Relaxed point defects in RbAuSnSe3 (P4cc)

Each is one defect in a periodic cell, named by the atoms that it adds and removes. Nearby atoms may have rearranged, and its site needn't be the most stable one. Unless it was free, the lattice is the bulk crystal's, which may come from another functional.

Se in place of one Sn atom (Au16Rb16Se49Sn15, charge +2), relaxed in r2SCAN+rVV10:
96
Lattice="8.4687 8.4687 0 -8.4687 8.4687 0 0 0 19.9751" pbc="T T T"
Rb -0.021 8.467 0.031
Rb 0.03 16.878 0.035
Sn -4.216 8.41 0.156
Se 0.422 4.077 0.262
Sn 4.261 8.395 0.334
Sn 0.034 12.663 0.313
Rb -4.124 4.162 0.955
Rb -4.169 12.66 0.987
Se -0.849 5.22 1.957
Se -5.63 7.116 1.971
Se -2.724 9.61 1.952
Se 2.841 7.124 2.101
Se 5.703 9.676 2.082
Se 1.317 11.243 2.072
Se -1.235 14.083 2.089
Se 1.935 2.427 2.934
Sn -4.072 8.243 3.655
Sn 4.252 8.436 3.868
Sn 0.043 12.652 3.858
Rb 0.025 8.458 3.963
Rb 0.021 16.779 4.04
Sn 0.24 4.064 4.119
Se -5.341 10.181 4.94
Se -2.72 6.856 5.239
Se 2.754 9.998 5.176
Se -1.531 11.207 5.219
Se 1.63 14.112 5.188
Se -1.468 2.618 5.282
Se 5.739 6.939 5.256
Se 1.558 5.817 5.361
Au -6.069 8.777 6.834
Au -2.893 8.609 6.936
Rb 4.204 12.626 6.9
Rb 4.277 4.413 6.981
Au 0.043 14.249 7.042
Au 0.176 2.537 7.081
Au -0.129 5.774 7.108
Au 2.675 8.445 7.054
Au 5.73 8.543 7.096
Au 0.042 11.178 7.08
Se -5.898 7.131 8.659
Se -2.971 10.166 8.806
Se -1.737 5.624 8.915
Se -1.564 14.223 8.892
Se 1.62 2.86 9.009
Se 2.721 6.93 8.968
Se 5.588 10.102 8.967
Se 1.583 11.303 8.967
Rb -0.158 8.525 9.922
Rb 8.35 8.541 10.162
Sn -4.446 8.602 10.182
Sn -0.093 4.254 10.281
Sn 4.15 8.518 10.34
Sn -0.028 12.761 10.287
Rb 4.146 12.723 11.024
Rb 4.196 4.321 11.05
Se -2.99 7.285 11.9
Se 1.171 5.721 12.009
Se -5.774 9.837 12.039
Se -1.329 11.339 12.032
Se -1.351 2.849 12.069
Se 5.581 7.251 12.113
Se 2.723 9.769 12.11
Se 1.224 14.175 12.073
Sn -0.046 4.281 13.797
Sn -4.326 8.526 13.762
Sn -0.039 12.713 13.833
Rb -0.089 8.462 13.884
Sn 4.142 8.501 13.888
Rb 8.383 8.531 14.021
Se 1.592 2.823 15.072
Se -1.64 5.717 15.144
Se -2.8 10.015 15.135
Se 2.673 6.878 15.188
Se -5.782 6.993 15.165
Se 5.621 10.059 15.242
Se 1.48 11.178 15.164
Se -1.527 14.21 15.231
Rb -4.192 12.702 16.824
Rb 4.102 12.729 16.791
Au 0.161 2.748 17.02
Au -0.068 5.86 16.984
Au -2.714 8.406 16.962
Au -5.819 8.575 17.015
Au -0.071 11.142 17.036
Au 2.642 8.342 17.13
Au 5.736 8.48 17.083
Au 0.081 14.22 17.062
Se 1.513 5.765 18.81
Se -2.772 6.807 18.815
Se 5.707 6.852 18.904
Se 2.818 9.979 18.944
Se -5.667 10.1 18.925
Se -1.6 11.269 18.93
Se 1.643 14.088 18.936
Se -1.247 2.94 18.974

Se in place of one Sn atom (Au16Rb16Se49Sn15, charge +1, atomic moments summing to 0.7 μB), loosely relaxed in r2SCAN+rVV10:
96
Lattice="8.4687 8.4687 0 -8.4687 8.4687 0 0 0 19.9751" pbc="T T T"
Rb -8.445 8.484 0.14
Rb 0.002 8.479 0.058
Se 0.193 4.072 0.243
Sn -4.227 8.435 0.263
Sn 4.267 8.453 0.335
Sn 0.015 12.688 0.298
Rb -4.193 4.209 0.969
Rb -4.224 12.671 0.975
Se -1.014 5.367 1.908
Se -2.766 9.68 2.027
Se -5.617 7.143 2.058
Se 2.843 7.165 2.083
Se 5.697 9.727 2.093
Se 1.302 11.273 2.06
Se -1.263 14.086 2.083
Se 1.651 2.507 2.528
Sn -4.15 8.382 3.783
Sn 0.024 12.668 3.849
Sn 0.179 4.069 3.909
Sn 4.259 8.455 3.868
Rb 0.04 8.464 3.963
Rb 0.011 16.85 4.065
Se -5.557 10.065 5.108
Se -1.518 2.715 5.204
Se 1.522 5.745 5.241
Se -2.702 6.844 5.162
Se 5.727 6.923 5.235
Se 2.765 10.015 5.181
Se -1.54 11.195 5.184
Se 1.582 14.133 5.203
Rb 4.236 4.29 6.88
Au -5.887 8.509 6.945
Rb 4.232 12.672 6.871
Au -2.743 8.476 7
Au -0.027 14.216 7.034
Au 0.071 2.629 7.062
Au -0.101 5.791 7.058
Au 2.697 8.46 7.055
Au 5.752 8.518 7.086
Au 0.026 11.164 7.053
Se -5.759 6.953 8.844
Se -2.872 10.074 8.843
Se -1.673 5.687 8.913
Se 2.759 6.912 8.942
Se 5.631 10.09 8.946
Se 1.576 11.297 8.932
Se -1.606 14.18 8.904
Se 1.577 2.837 8.96
Rb -0.064 8.509 9.998
Rb 8.411 8.51 10.087
Sn -4.316 8.521 10.248
Sn -0.071 4.26 10.273
Sn 4.193 8.5 10.31
Sn -0.025 12.744 10.277
Rb 4.172 12.743 10.945
Rb 4.209 4.285 10.989
Se 1.212 5.694 12.03
Se -2.897 7.237 12.016
Se -1.301 11.321 12.045
Se -1.332 2.842 12.057
Se 5.615 7.232 12.089
Se -5.688 9.785 12.057
Se 2.784 9.775 12.086
Se 1.243 14.162 12.054
Sn -0.038 4.265 13.802
Sn -4.272 8.5 13.831
Sn -0.014 12.72 13.83
Rb -0.041 8.485 13.936
Sn 4.201 8.508 13.866
Rb -0.026 0.032 13.983
Se 1.55 2.805 15.143
Se -1.631 5.728 15.122
Se 2.725 6.927 15.203
Se -5.751 6.966 15.206
Se -2.775 10.032 15.186
Se 5.695 10.06 15.222
Se 1.528 11.217 15.172
Se -1.538 14.206 15.204
Rb 4.165 12.722 16.839
Au -0.039 5.834 16.947
Rb -4.205 12.706 16.855
Au -0.01 2.735 16.994
Au -2.724 8.446 17.029
Au -0.027 11.161 17.04
Au 0.052 14.24 17.05
Au -5.804 8.539 17.065
Au 2.686 8.455 17.094
Au 5.782 8.501 17.083
Se 1.44 5.689 18.836
Se -1.483 2.904 18.892
Se -2.79 6.852 18.887
Se 5.707 6.89 18.92
Se 2.83 10.044 18.941
Se -1.586 11.254 18.916
Se 1.602 14.149 18.933
Se -5.675 10.079 18.959

Rb in place of one Se atom (Au16Rb17Se47Sn16, charge +1), relaxed in r2SCAN+rVV10:
96
Lattice="8.4687 8.4687 0 -8.4687 8.4687 0 0 0 19.9751" pbc="T T T"
Rb -8.396 8.471 0.035
Rb 0.068 8.474 0.065
Sn 0.08 12.704 0.245
Sn -4.138 8.521 0.278
Sn 4.304 8.514 0.258
Sn 0.048 4.228 0.368
Rb -4.169 4.311 0.832
Rb -4.151 12.752 1.026
Se -2.701 9.781 2.047
Se 5.727 9.858 1.984
Se 1.419 11.297 1.982
Se -5.539 7.233 2.054
Se 2.934 7.25 2.08
Se -1.149 14.12 2.052
Se 1.37 2.878 2.156
Se -1.244 5.598 2.168
Sn -4.123 8.528 3.826
Sn 4.34 8.625 3.793
Sn 0.17 12.688 3.786
Rb 0.135 8.378 3.926
Rb -8.26 8.503 3.868
Sn 0.033 4.193 3.981
Se 5.936 7.162 5.096
Se -1.357 11.125 5.068
Se -2.698 6.94 5.177
Se -5.579 10.116 5.2
Se 2.783 10.073 5.16
Se 1.618 14.203 5.205
Se -1.381 2.601 5.368
Se 1.432 5.669 5.51
Rb -3.826 12.938 6.366
Rb 4.24 12.695 6.846
Au 2.714 8.413 6.945
Au -5.705 8.522 7.03
Au -2.592 8.498 7.041
Au 0.097 11.099 7.015
Au -0.019 14.196 7.015
Au 5.763 8.589 7.059
Au -0.33 5.864 7.213
Au -0.437 2.924 7.659
Se 2.75 6.78 8.762
Se -1.653 14.118 8.832
Se -5.763 6.923 8.863
Rb 2.82 3.261 8.983
Se -1.989 5.842 9.042
Se -2.728 10.006 8.95
Se 5.462 10.038 8.987
Se 1.545 11.234 8.963
Rb 8.353 8.481 9.955
Sn -0.528 3.967 10.063
Rb 0.017 8.363 10.064
Sn -0.132 12.661 10.233
Sn -4.144 8.321 10.253
Sn 4.108 8.31 10.262
Rb 4.001 12.656 11.043
Se 1.137 5.313 11.684
Se -5.68 9.684 11.908
Se 5.585 7.079 11.995
Se 2.716 9.593 12.047
Se -1.375 11.234 12.012
Se 1.114 14.129 12.005
Se -1.585 2.684 12.091
Se -2.88 7.105 12.149
Rb 4.12 4.193 13.183
Sn -0.117 4.145 13.654
Sn 4.21 8.388 13.804
Sn -4.339 8.455 13.824
Sn -0.075 12.647 13.782
Rb 8.379 8.424 13.912
Rb -0.044 8.44 13.983
Se 1.483 2.736 15.055
Se -1.496 5.675 15.146
Se 2.714 6.829 15.144
Se -2.846 10.061 15.115
Se 1.525 11.214 15.121
Se -5.831 6.993 15.248
Se 5.662 9.953 15.164
Se -1.631 14.116 15.156
Rb -4.209 4.241 16.783
Au 0.008 2.716 17
Rb 4.192 4.227 17.018
Au 0.069 5.717 17.022
Au 2.711 8.414 17.007
Au 5.78 8.39 17.017
Au -2.726 8.501 16.982
Au -0.026 11.144 16.999
Au -0.019 14.203 16.988
Au -5.801 8.6 17.084
Se 2.836 10.038 18.825
Se 1.612 14.158 18.809
Se -1.509 2.803 18.91
Se 1.594 5.677 18.941
Se -2.728 6.934 18.852
Se 5.735 6.873 18.926
Se -1.547 11.256 18.905
Se -5.63 10.13 18.976

Rb in place of one Se atom (Au16Rb17Se47Sn16, charge +3), relaxed in r2SCAN+rVV10:
96
Lattice="8.4687 8.4687 0 -8.4687 8.4687 0 0 0 19.9751" pbc="T T T"
Rb 0.084 8.75 0.037
Sn -4.104 8.542 0.33
Sn 4.247 8.499 0.288
Sn 0.077 12.769 0.321
Rb 4.195 12.653 1.139
Rb -4.072 12.862 1.083
Se -1.44 5.984 2.032
Se -5.639 7.302 2.018
Se 2.74 7.285 2.032
Rb 0.703 2.632 2.141
Se 5.716 9.668 2.104
Se -2.716 9.8 2.115
Se 1.275 11.297 2.103
Se -1.103 14.28 2.081
Sn -4.185 8.494 3.795
Sn 4.18 8.46 3.855
Sn 0.028 12.748 3.867
Rb 0.009 8.687 4.042
Sn -0.838 5.201 4.473
Rb -0.093 16.765 4.617
Se 1.54 5.818 5.042
Se -1.568 2.862 5.053
Se 5.502 6.756 5.163
Se -5.657 10.013 5.159
Se 2.77 10.033 5.241
Se -1.65 11.346 5.152
Se -2.874 6.817 5.329
Se 1.692 14.051 5.253
Au 0.001 2.761 6.932
Rb 4.186 4.188 6.982
Au 5.669 8.308 7.043
Au -5.632 8.395 6.995
Au -0.089 11.081 7.019
Au 0.153 5.844 7.094
Au 2.636 8.422 7.08
Au -2.538 8.458 7.096
Rb 4.233 12.484 7.065
Au 0.089 14.114 7.101
Se 1.543 2.693 8.819
Se -1.504 5.624 8.898
Se -5.592 6.83 8.862
Se 2.762 6.813 8.923
Se 5.733 9.889 8.906
Se 1.509 11.105 8.878
Se -1.553 14.065 8.909
Se -2.715 10.005 8.951
Rb 0.058 16.806 10.074
Rb 0.022 8.377 10.183
Sn 0.03 4.129 10.282
Sn -4.175 8.387 10.29
Sn 4.244 8.369 10.3
Sn -0.005 12.59 10.291
Rb -4.209 12.624 10.957
Rb 4.249 12.607 10.966
Se -1.257 2.713 12.037
Se -5.614 9.667 12.039
Se 1.324 5.51 12.065
Se -2.805 7.087 12.074
Se 5.643 7.083 12.074
Se 2.843 9.678 12.058
Se -1.29 11.203 12.072
Se 1.311 13.985 12.059
Sn 0.015 4.115 13.821
Sn -4.181 8.431 13.829
Sn 4.254 8.401 13.831
Sn 0.008 12.597 13.843
Rb 0.03 8.379 13.879
Rb 0.068 16.83 13.924
Se 5.797 9.921 15.149
Se -2.673 10.041 15.097
Se -1.49 5.651 15.178
Se 1.475 11.069 15.248
Se -1.463 14.14 15.218
Se 1.512 2.672 15.277
Se 2.747 6.927 15.255
Se -5.63 6.972 15.313
Rb 4.243 12.546 16.706
Rb -4.194 12.691 16.771
Au 0.193 5.845 16.946
Au 5.751 8.369 17.019
Au -2.478 8.506 16.957
Au 0.186 14.124 17.012
Au -0.042 2.744 17.14
Au -5.574 8.584 17.134
Au 2.723 8.584 17.051
Au -0.122 11.106 17.094
Se -2.791 6.874 18.745
Se 5.575 6.822 18.9
Se 2.905 10.166 18.91
Se 1.764 14.032 18.882
Se 1.641 5.88 18.959
Se -5.53 10.171 19.005
Se -1.641 11.414 18.99
Se -1.554 2.919 19.059
Rb 0.024 16.821 19.417
Sn -0.721 5.237 19.576

Rb in place of one Se atom (Au16Rb17Se47Sn16, charge -1), loosely relaxed in r2SCAN+rVV10:
96
Lattice="8.4687 8.4687 0 -8.4687 8.4687 0 0 0 19.9751" pbc="T T T"
Rb 0.039 0.082 0.025
Rb 0.062 8.53 0.021
Sn 0.024 4.31 0.24
Sn -4.158 8.559 0.229
Sn 4.307 8.559 0.325
Sn 0.043 12.765 0.315
Rb -4.176 4.327 0.871
Rb 4.265 4.335 1.039
Se 1.31 2.926 2.027
Se -1.237 5.76 1.988
Se -5.575 7.271 2.005
Se -2.717 9.804 2.013
Se 2.894 7.281 2.117
Se 5.684 9.895 2.096
Se 1.378 11.352 2.056
Se -1.194 14.188 2.1
Sn -0.05 4.285 3.813
Sn -4.103 8.494 3.772
Sn 0.105 12.75 3.845
Rb -8.321 8.611 3.924
Sn 4.316 8.587 3.889
Rb 0.126 8.426 3.952
Se -1.584 2.786 5.092
Se -2.672 6.91 5.125
Se 5.933 7.062 5.088
Se -5.538 10.076 5.147
Se -1.398 11.167 5.126
Se 1.603 14.269 5.206
Se 1.404 5.611 5.415
Se 2.771 9.849 5.444
Rb -3.817 12.967 6.578
Au -5.648 8.351 6.89
Rb 4.209 12.694 6.86
Au -2.556 8.486 6.986
Au 0.128 11.127 7.025
Au -0.355 5.8 7.14
Au 2.718 7.984 7.068
Au 5.867 8.501 7.063
Au 0.044 14.233 7.088
Au -0.954 2.965 7.561
Rb 2.515 2.751 8.518
Se 2.633 6.273 8.824
Se -5.78 6.889 8.835
Se -2.716 9.992 8.904
Se 5.845 10.099 8.894
Se 1.623 11.186 8.943
Se -1.542 14.087 8.935
Se -1.959 5.878 9.029
Sn -0.202 4.139 10.019
Rb 0.114 8.348 10.021
Sn 4.032 8.285 10.127
Sn -4.033 8.207 10.182
Rb 8.365 8.405 10.203
Sn -0.005 12.605 10.293
Rb 4.163 12.505 10.978
Se -5.604 9.612 11.828
Se -1.402 2.758 12.043
Se 1.149 5.648 11.991
Se -1.302 11.197 12.038
Se -2.831 7.035 12.144
Se 5.596 7.115 12.078
Se 1.27 14.019 12.083
Se 2.641 9.666 12.176
Rb 4.107 4.221 13.005
Sn -0.107 4.235 13.688
Sn -4.303 8.424 13.765
Sn 4.192 8.439 13.768
Sn -0.008 12.578 13.839
Rb -0.013 8.37 14.019
Rb 8.376 8.472 13.967
Se -2.851 10.086 15.036
Se 1.51 2.81 15.083
Se -1.643 5.654 15.16
Se 2.783 6.878 15.238
Se -5.807 6.986 15.213
Se 5.657 9.971 15.199
Se -1.554 14.098 15.165
Se 1.473 11.111 15.282
Rb 4.188 12.687 16.792
Au -2.72 8.57 16.938
Au -0.012 2.741 16.986
Rb 4.235 4.266 16.982
Au -0.029 5.785 16.983
Au -5.79 8.599 17.035
Au 0.005 14.2 17.031
Au 5.776 8.414 17.061
Au 2.751 8.483 17.073
Au -0.108 11.151 17.122
Se 1.588 5.751 18.83
Se -2.741 6.987 18.795
Se -1.566 2.842 18.872
Se 2.839 10.104 18.904
Se -5.645 10.159 18.907
Se 1.597 14.195 18.883
Se 5.725 6.9 18.978
Se -1.628 11.336 19.016

Rb in place of one Se atom (Au16Rb17Se47Sn16, charge -3), loosely relaxed in r2SCAN+rVV10:
96
Lattice="8.4687 8.4687 0 -8.4687 8.4687 0 0 0 19.9751" pbc="T T T"
Rb 0.06 0.117 0.144
Sn 0.014 4.339 0.242
Sn 4.336 8.617 0.244
Sn -0.002 12.831 0.276
Sn -4.208 8.558 0.372
Rb -4.27 4.429 0.946
Rb 4.226 4.343 1.01
Se -1.303 5.845 1.872
Se -5.692 7.346 2.045
Se 2.877 7.375 2.035
Se -2.75 9.845 2.01
Se 5.683 9.991 1.997
Se -1.252 14.267 2.045
Se 1.253 3.049 2.125
Se 1.294 11.425 2.054
Sn -0.303 4.4 3.807
Sn 4.303 8.715 3.782
Sn 0.004 12.847 3.826
Rb -0.056 8.55 3.883
Sn -4.382 8.845 4.036
Rb 0.269 0.362 4.187
Se -2.891 6.836 4.801
Se -1.888 2.855 4.859
Se 5.899 7.149 4.963
Se -1.552 11.29 5.094
Se 1.152 5.809 5.31
Se 2.72 10.017 5.262
Se 1.482 14.305 5.265
Rb 4.263 4.632 6.231
Se 2.001 2.201 6.509
Rb -4.206 4.305 6.783
Au -2.588 8.152 6.811
Au 5.939 8.617 6.916
Au 2.727 8.241 6.952
Au -0.011 11.135 6.971
Au -0.482 5.844 7.142
Au -0.146 14.223 7.081
Au -0.201 2.377 7.562
Au -6.022 8.553 7.562
Se 6.076 10.351 8.601
Se 2.705 6.546 8.704
Se -2.575 9.624 8.772
Se 1.533 11.105 8.859
Se -1.727 13.975 8.924
Se -5.676 6.569 8.954
Se -1.885 5.654 9.134
Rb -4.892 11.925 9.54
Sn 0.057 4.009 9.88
Sn 4.138 8.447 10.015
Rb -0.064 16.791 10.045
Rb 0.142 8.196 10.117
Sn -3.965 7.997 10.171
Sn -0.072 12.539 10.211
Rb 4.222 12.357 10.981
Se -5.503 9.493 11.83
Se -1.246 2.645 11.932
Se 1.371 5.558 12.04
Se 5.536 7.014 11.965
Se -1.36 11.129 11.981
Se 1.239 13.93 11.995
Se -2.762 6.905 12.196
Se 2.604 9.597 12.164
Rb -4.291 12.617 13.308
Sn 0.012 4.108 13.6
Sn 4.195 8.356 13.693
Sn -4.237 8.322 13.78
Sn -0.039 12.527 13.767
Rb -0.068 16.845 13.842
Rb 0.024 8.268 14.053
Se 1.534 2.656 15.094
Se -1.55 5.492 15.1
Se 5.682 9.913 15.084
Se -2.786 9.982 15.067
Se -1.589 14.06 15.089
Se -5.798 6.94 15.224
Se 1.464 11.1 15.217
Se 2.831 6.838 15.259
Rb 4.233 12.661 16.779
Au 0.033 5.689 16.937
Au -0.006 2.661 16.987
Au 5.824 8.401 16.979
Au -2.743 8.487 16.985
Au 2.791 8.496 17.038
Rb -4.221 12.68 17.029
Au -0.032 14.201 16.955
Au -5.788 8.561 17.055
Au -0.1 11.193 17.069
Se 1.603 5.748 18.819
Se 2.82 10.144 18.843
Se 1.546 14.247 18.814
Se -1.552 2.84 18.871
Se 5.748 6.919 18.921
Se -2.828 6.961 18.867
Se -5.637 10.135 18.916
Se -1.617 11.356 18.96
Rb 0.02 8.56 19.942

Rb in place of one Se atom (Au16Rb17Se47Sn16, charge +2, atomic moments summing to 0.7 μB), loosely relaxed in r2SCAN+rVV10:
96
Lattice="8.4687 8.4687 0 -8.4687 8.4687 0 0 0 19.9751" pbc="T T T"
Rb -8.376 8.464 0.047
Rb 0.082 8.479 0.019
Sn 4.332 8.523 0.213
Sn 0.089 12.697 0.236
Sn -4.13 8.519 0.263
Sn 0.064 4.227 0.392
Rb -4.164 4.311 0.846
Rb -4.137 12.743 1.023
Se -5.532 7.239 2.05
Se 2.922 7.253 2.004
Se -2.677 9.766 2.029
Se 5.742 9.852 1.964
Se 1.414 11.299 1.984
Se -1.146 14.119 2.028
Se 1.377 2.9 2.215
Se -1.242 5.605 2.177
Sn 4.317 8.608 3.727
Sn -4.1 8.519 3.802
Sn 0.145 12.684 3.777
Rb 0.13 8.384 3.883
Rb -8.28 8.523 3.896
Sn 0.007 4.216 4.009
Se 5.883 7.085 4.997
Se -2.695 6.877 5.129
Se 2.78 10.054 5.124
Se -1.375 11.115 5.066
Se -5.542 10.097 5.187
Se 1.56 14.214 5.216
Se -1.418 2.627 5.415
Se 1.355 5.703 5.597
Rb -3.868 12.907 6.354
Rb 4.158 12.711 6.825
Au 2.725 8.417 6.93
Au 5.722 8.517 6.948
Au -2.552 8.382 7.037
Au -5.617 8.519 7.033
Au 0.096 11.093 7
Au -0.076 14.172 7.024
Au -0.451 5.859 7.269
Au -0.631 3.067 7.743
Se 2.789 6.807 8.763
Se 5.55 10.047 8.832
Se -1.707 14.074 8.841
Se -5.732 6.928 8.866
Se -2.72 9.957 8.91
Se 1.548 11.228 8.947
Rb 2.802 3.282 9.076
Se -2.086 5.848 9.12
Rb 8.369 8.433 9.934
Rb 0.035 8.376 10.082
Sn -0.57 4.048 10.182
Sn 4.184 8.337 10.237
Sn -0.146 12.637 10.22
Sn -4.138 8.33 10.285
Rb 3.974 12.66 11.082
Se 1.112 5.337 11.75
Se -5.68 9.675 11.933
Se 5.619 7.095 11.986
Se 2.758 9.602 12.006
Se -1.377 11.21 12.006
Se 1.086 14.124 11.983
Se -1.578 2.682 12.148
Se -2.881 7.1 12.18
Rb 4.146 4.2 13.197
Sn -0.111 4.135 13.744
Sn 4.227 8.401 13.786
Sn -0.081 12.636 13.766
Rb 8.393 8.412 13.945
Sn -4.335 8.457 13.86
Rb -0.033 8.446 14.014
Se 1.517 2.719 15.084
Se 2.743 6.836 15.13
Se 5.657 9.998 15.131
Se -2.84 10.079 15.118
Se 1.554 11.229 15.088
Se -1.63 14.103 15.146
Se -1.505 5.687 15.176
Se -5.832 6.991 15.276
Rb -4.212 4.252 16.801
Au 0.038 2.699 17.027
Rb 4.212 4.232 17.047
Au 0.074 5.71 17.039
Au 2.752 8.43 16.982
Au 5.806 8.427 16.98
Au -2.723 8.519 16.986
Au 0.012 11.159 16.978
Au -0.001 14.181 16.968
Au -5.805 8.607 17.101
Se -2.721 6.932 18.839
Se 2.857 10.054 18.799
Se 1.62 14.151 18.796
Se -1.485 2.799 18.93
Se 1.608 5.664 18.944
Se 5.77 6.892 18.875
Se -1.526 11.255 18.876
Se -5.626 10.146 18.987

Rb in place of one Se atom (Au16Rb17Se47Sn16, charge -2, atomic moments summing to 0.7 μB), loosely relaxed in r2SCAN+rVV10:
96
Lattice="8.4687 8.4687 0 -8.4687 8.4687 0 0 0 19.9751" pbc="T T T"
Rb 0.071 0.096 0.163
Sn 4.311 8.596 0.246
Sn 0.008 4.322 0.271
Sn 0 12.803 0.256
Sn -4.207 8.549 0.375
Rb -4.283 4.419 0.927
Rb 4.231 4.311 0.99
Se -1.321 5.796 1.93
Se 2.889 7.35 2.045
Se -2.745 9.836 2.008
Se 5.681 9.97 1.978
Se 1.298 11.405 2.037
Se -1.259 14.233 2.025
Se -5.673 7.336 2.061
Se 1.258 3.044 2.16
Sn 4.311 8.711 3.778
Sn 0.002 12.821 3.807
Sn -0.257 4.402 3.863
Rb -0.054 8.542 3.874
Sn -4.365 8.844 4.047
Rb 0.295 0.347 4.175
Se -2.875 6.836 4.831
Se -1.795 2.854 5.042
Se 5.916 7.15 4.957
Se -1.542 11.264 5.091
Se 2.724 10.056 5.214
Se 1.193 5.846 5.343
Se 1.461 14.295 5.251
Rb 4.282 4.591 6.202
Se 1.92 2.232 6.547
Rb -4.259 4.331 6.777
Au -2.586 8.16 6.839
Au 2.764 8.334 6.947
Au 5.919 8.606 6.909
Au -0.009 11.14 6.976
Au -0.167 14.224 7.067
Au -0.457 5.847 7.16
Au -0.38 2.474 7.474
Au -6.056 8.589 7.576
Se 2.799 6.658 8.707
Se 5.906 10.293 8.652
Se -2.595 9.659 8.779
Se 1.533 11.141 8.865
Se -1.745 13.988 8.915
Se -5.675 6.601 8.952
Se -1.894 5.644 9.125
Rb -4.98 11.931 9.506
Sn -0.078 3.911 9.893
Rb -0.048 16.822 10.015
Rb 0.143 8.204 10.06
Sn 4.295 8.356 10.086
Sn -4.006 8.064 10.183
Sn -0.086 12.565 10.209
Rb 4.175 12.449 11.01
Se 1.335 5.464 11.928
Se -5.525 9.521 11.858
Se -1.332 2.622 11.968
Se 5.62 6.981 12.011
Se 2.737 9.537 12.041
Se -1.353 11.135 11.978
Se 1.21 13.97 11.994
Se -2.772 6.945 12.175
Rb -4.297 12.593 13.303
Sn -0.007 4.093 13.597
Sn 4.252 8.346 13.725
Sn -4.23 8.34 13.797
Sn -0.049 12.547 13.761
Rb -0.042 16.841 13.877
Rb 0.039 8.299 13.977
Se 1.532 2.664 15.082
Se -1.515 5.533 15.085
Se 5.701 9.931 15.097
Se -2.767 9.984 15.089
Se -1.604 14.057 15.102
Se 2.817 6.836 15.212
Se -5.781 6.94 15.229
Se 1.511 11.122 15.152
Rb -4.21 4.214 16.789
Au 0.053 5.691 16.941
Au 0.005 2.665 16.986
Au 5.823 8.418 16.993
Au -2.736 8.482 17.004
Au 2.78 8.472 17.018
Au -0.049 11.175 17.019
Rb -4.242 12.677 17.034
Au -0.035 14.199 16.957
Au -5.784 8.563 17.059
Se 1.594 5.738 18.847
Se 2.814 10.114 18.829
Se 1.547 14.236 18.81
Se -1.537 2.823 18.873
Se -2.824 6.945 18.879
Se 5.746 6.931 18.927
Se -5.645 10.128 18.927
Se -1.585 11.329 18.899
Rb 0.006 8.543 19.965

Au in place of one Se atom (Au17Rb16Se47Sn16, charge +1), relaxed in r2SCAN+rVV10:
96
Lattice="8.4687 8.4687 0 -8.4687 8.4687 0 0 0 19.9751" pbc="T T T"
Rb 0.016 8.491 0.119
Sn 4.237 8.472 0.201
Sn -0.032 4.256 0.315
Sn 0.006 12.696 0.256
Sn -4.166 8.506 0.389
Rb -4.251 4.272 0.898
Rb 4.244 4.289 0.998
Se 1.296 2.826 2.046
Se 2.818 7.236 2.008
Se 5.661 9.787 1.954
Se 1.304 11.322 2.044
Se -1.237 14.152 2.02
Se -2.775 9.835 2.149
Se -1.297 5.579 2.187
Se -5.521 7.237 2.213
Sn 4.248 8.543 3.747
Sn 0.041 12.761 3.814
Sn 0.083 4.175 3.913
Rb -8.427 8.486 3.86
Rb 0.025 8.49 3.986
Sn -4.211 8.66 3.974
Se 5.761 6.995 5.053
Se 2.795 10.114 5.096
Se 1.579 5.754 5.21
Se -5.809 10.258 5.168
Se -1.498 11.289 5.187
Se 1.594 14.245 5.168
Se -1.322 2.666 5.43
Se -2.747 7.386 5.623
Rb -4.141 4.302 6.782
Rb 4.37 4.489 6.796
Au 2.68 8.51 6.929
Au -0.02 5.775 7.049
Au 5.762 8.508 6.959
Au 0.105 11.224 7.016
Au 0.042 14.3 7.049
Au -6.068 8.726 7.069
Au -3.084 9.073 7.357
Au 0.11 2.774 7.458
Se 2.679 6.908 8.77
Se -5.897 6.964 8.789
Au 2.299 2.504 8.915
Se -1.546 5.552 8.939
Se 5.625 10.024 8.858
Se 1.674 11.306 8.881
Se -1.551 14.127 8.893
Se -3.634 10.54 9.264
Rb -0.22 8.571 9.685
Sn 0.188 3.948 9.988
Rb 8.34 8.425 10.122
Sn 4.169 8.393 10.18
Sn 0.061 12.723 10.244
Sn -4.553 8.401 10.41
Rb 4.312 12.614 10.959
Se 1.367 5.488 11.777
Se -1.149 2.695 11.888
Se 5.609 7.13 11.945
Se -2.902 7.197 11.985
Se 2.777 9.684 11.966
Se -1.183 11.209 11.951
Se 1.329 14.069 12.078
Se -5.889 9.591 12.257
Rb -4.179 12.559 12.936
Sn 0.087 4.168 13.628
Sn 4.219 8.429 13.727
Rb 0.016 8.37 13.795
Sn 0.083 12.553 13.798
Sn -4.28 8.34 13.916
Rb -0.054 16.82 14.149
Se -1.502 5.616 14.98
Se 1.577 2.738 15.129
Se 2.776 6.812 15.057
Se 5.674 9.991 15.086
Se -1.586 13.968 15.091
Se -2.738 9.926 15.158
Se 1.556 11.058 15.214
Se -5.731 6.824 15.32
Rb -4.146 4.182 16.832
Au -0.01 5.749 16.916
Au 2.685 8.377 16.936
Au 5.746 8.42 16.95
Au 0.005 2.743 16.997
Au -0.056 11.054 17.047
Rb -4.263 12.654 16.989
Au -0.028 14.108 16.969
Au -2.655 8.414 17.074
Au -5.721 8.464 17.126
Se 5.691 6.871 18.837
Se 2.766 9.995 18.774
Se 1.57 14.121 18.822
Se -1.56 2.798 18.873
Se 1.487 5.717 18.86
Se -1.614 11.233 18.925
Se -2.756 6.897 18.981
Se -5.631 10.056 18.975
Rb -8.445 8.453 19.964
